Relaxed surfaces of NdCsTe2 (P63/mmc)

Miller indices refer to the conventional cell with roughly a = 4.6 Å, c = 17.8 Å. A slab's termination, or an adsorbate's site, needn't be the most stable one. Unless it was free, the lattice is the bulk crystal's, which may come from another functional.

A (0001) slab (4 Cs, 4 Nd and 8 Te atoms), relaxed in r2SCAN+rVV10:
16
Lattice="4.5784 0 0 0 7.93 0 0 0 34.0588" pbc="T T F"
Cs 2.289 1.325 8.461
Te 0 2.671 10.8
Te 2.289 6.577 10.779
Nd 2.289 3.989 12.575
Nd 0 7.905 12.557
Te 2.289 1.328 14.33
Te 0 5.281 14.346
Cs 0 2.644 17.019
Cs 2.289 6.609 17.04
Te 2.289 1.316 19.712
Te 0 5.293 19.729
Nd 0 0.024 21.483
Nd 2.289 3.94 21.502
Te 0 2.612 23.28
Te 2.289 6.636 23.258
Cs 0 5.29 25.598

A (10-10) slab (6 Cs, 6 Nd and 12 Te atoms), relaxed in r2SCAN+rVV10 with the first 8 atoms held:
24
Lattice="4.5784 0 0 0 17.6788 0 0 0 29.5967" pbc="T T F"
Cs 2.289 4.42 13.477
Te 2.289 10.597 13.477
Te 2.289 15.921 13.477
Nd 0 0 14.798
Nd 0 8.839 14.798
Te 2.289 1.758 16.12
Te 2.289 7.082 16.12
Cs 2.289 13.259 16.12
Cs 2.289 13.259 8.002
Te 0 10.52 9.365
Te 0 15.998 9.365
Nd 2.289 9.017 10.891
Nd 2.289 17.502 10.891
Cs 0 13.259 12.026
Te 0 1.692 12.087
Te 0 7.147 12.087
Te 0 10.531 17.51
Te 0 15.987 17.51
Cs 0 4.42 17.571
Nd 2.289 0.177 18.705
Nd 2.289 8.662 18.705
Te 0 1.68 20.231
Te 0 7.159 20.231
Cs 2.289 4.42 21.594

A (10-12) slab (6 Cs, 6 Nd and 12 Te atoms), relaxed in r2SCAN+rVV10:
24
Lattice="4.5784 0 0 0 19.3759 0 0 0 27.4659" pbc="T T F"
Te 0 13.852 8.162
Cs 0 10.12 9
Te 2.289 6.999 9.567
Nd 2.289 14.285 10.116
Nd 0 5.082 10.392
Cs 0 19.219 10.41
Te 2.289 2.822 10.557
Te 2.289 11.736 11.806
Te 0 15.629 12.008
Cs 2.289 8.365 13.128
Te 0 5.386 13.451
Nd 2.289 3.197 13.733
Nd 0 12.885 13.733
Te 0 1.008 14.015
Cs 2.289 17.405 14.338
Te 0 10.141 15.458
Te 2.289 14.034 15.659
Te 2.289 3.572 16.909
Nd 0 1.312 17.074
Cs 0 6.551 17.056
Nd 2.289 11.485 17.35
Te 2.289 18.771 17.899
Cs 0 15.65 18.466
Te 0 11.918 19.304

A (10-11) slab (12 Cs, 12 Nd and 24 Te atoms), relaxed in r2SCAN+rVV10 with the first 18 atoms held:
48
Lattice="9.1568 0 0 2.2892 18.118 0 0 0 27.9867" pbc="T T F"
Nd 4.578 17.25 12.059
Nd 9.157 17.25 12.059
Cs 2.289 12.648 12.381
Cs 6.868 12.648 12.381
Te 4.578 9.762 13.088
Te 9.157 9.762 13.088
Te 4.578 0.558 13.733
Te 9.157 0.558 13.733
Nd 2.289 7.757 13.993
Nd 6.868 7.757 13.993
Te 4.578 14.957 14.254
Te 9.157 14.957 14.254
Te 4.578 5.753 14.898
Te 9.157 5.753 14.898
Cs 2.289 2.866 15.605
Cs 6.868 2.866 15.605
Nd 2.289 16.383 15.928
Nd 6.868 16.383 15.928
Cs 4.673 13.45 8.398
Cs 9.058 13.454 8.403
Nd 9.159 0.161 8.622
Te 6.867 10.525 9.011
Te 2.287 10.623 9.094
Te 2.313 1.393 9.807
Te 6.835 1.385 9.783
Nd 4.57 8.794 10.229
Nd 9.163 8.792 10.228
Te 2.291 15.766 10.235
Te 6.861 15.752 10.439
Te 2.288 6.72 10.951
Te 6.865 6.728 10.977
Cs 4.581 3.782 11.502
Cs 9.148 3.795 11.558
Cs 9.165 11.719 16.429
Cs 4.575 11.732 16.485
Te 2.291 8.787 17.01
Te 6.869 8.795 17.036
Te 4.585 17.881 17.548
Nd 4.587 6.721 17.758
Nd 9.151 6.723 17.758
Te 9.155 17.867 17.752
Te 2.322 14.13 18.204
Te 6.843 14.122 18.18
Te 6.87 4.892 18.893
Te 2.29 4.99 18.976
Nd 9.155 15.354 19.365
Cs 4.484 2.064 19.589
Cs 9.256 2.06 19.584

A (0001) slab (8 Cs, 8 Nd and 16 Te atoms), relaxed in r2SCAN+rVV10 with the first 18 atoms held:
32
Lattice="4.5784 0 0 0 7.93 0 0 0 51.7376" pbc="T T F"
Cs 0 2.643 17.029
Cs 2.289 6.608 17.029
Te 2.289 1.322 19.692
Te 0 5.287 19.692
Nd 0 0 21.449
Nd 2.289 3.965 21.449
Te 0 2.643 23.207
Te 2.289 6.608 23.207
Cs 2.289 1.322 25.869
Cs 0 5.287 25.869
Te 0 2.643 28.531
Te 2.289 6.608 28.531
Nd 0 0 30.288
Nd 2.289 3.965 30.288
Te 2.289 1.322 32.046
Te 0 5.287 32.046
Cs 0 2.643 34.708
Cs 2.289 6.608 34.708
Cs 2.289 1.325 8.461
Te 0 2.671 10.8
Te 2.289 6.577 10.779
Nd 2.289 3.989 12.575
Nd 0 7.905 12.557
Te 2.289 1.328 14.33
Te 0 5.281 14.346
Te 2.289 1.316 37.391
Te 0 5.293 37.408
Nd 0 0.024 39.162
Nd 2.289 3.94 39.18
Te 2.289 6.636 40.937
Te 0 2.612 40.959
Cs 0 5.29 43.276

A (10-10) slab (10 Cs, 10 Nd and 20 Te atoms), relaxed in r2SCAN+rVV10 with the first 14 atoms held:
40
Lattice="4.5784 0 0 0 17.6788 0 0 0 37.5268" pbc="T T F"
Te 2.289 1.758 16.12
Te 2.289 7.082 16.12
Cs 2.289 13.259 16.12
Cs 0 4.42 17.442
Te 0 10.597 17.442
Te 0 15.921 17.442
Nd 2.289 0 18.763
Nd 2.289 8.839 18.763
Te 0 1.758 20.085
Te 0 7.082 20.085
Cs 0 13.259 20.085
Cs 2.289 4.42 21.407
Te 2.289 10.597 21.407
Te 2.289 15.921 21.407
Cs 2.289 13.259 7.919
Te 0 10.583 9.343
Te 0 15.935 9.343
Nd 2.289 9.137 10.912
Nd 2.289 17.381 10.912
Te 0 1.613 12.019
Te 0 7.226 12.019
Cs 0 13.259 12.031
Cs 2.289 4.42 13.142
Te 2.289 10.672 13.541
Te 2.289 15.846 13.541
Nd 0 0.034 14.787
Nd 0 8.806 14.787
Nd 0 8.873 22.739
Nd 0 17.645 22.739
Te 2.289 1.833 23.985
Te 2.289 7.007 23.985
Cs 2.289 13.259 24.385
Cs 0 4.42 25.496
Te 0 10.453 25.508
Te 0 16.065 25.508
Nd 2.289 0.298 26.615
Nd 2.289 8.542 26.615
Te 0 1.744 28.184
Te 0 7.096 28.184
Cs 2.289 4.42 29.608
